Relaxed crystal structures

Ta2Be17 (R-3m), relaxed in r2SCAN:
{"group": "R-3m", "cell": {"a": 7.347, "c": 10.687}, "sites": [["Ta", "6c", 0, 0, 0.3408], ["Be", "6c", 0, 0, 0.0991], ["Be", "9d", 0.5, 0, 0.5], ["Be", "18f", 0.2952, 0, 0], ["Be", "18h", 0.1639, 0.8361, 0.489]]}

Be (P63/mmc), no spin, relaxed in r2SCAN:
{"group": "P6_3/mmc", "cell": {"a": 2.261, "c": 3.571}, "sites": [["Be", "2c", "1/3", "2/3", 0.25]]}

Ta2V3Mn (R-3m), relaxed in PBEsol:
{"group": "R-3m", "cell": {"a": 4.97, "c": 11.9}, "sites": [["Ta", "6c", 0, 0, 0.3744], ["V", "9d", 0.5, 0, 0.5], ["Mn", "3a", 0, 0, 0]]}

TaBe2 (Fd-3m), no spin, relaxed in r2SCAN:
{"group": "Fd-3m", "origin": 2, "cell": {"a": 6.509}, "sites": [["Ta", "8a", 0.125, 0.125, 0.125], ["Be", "16d", 0.5, 0.5, 0.5]]}
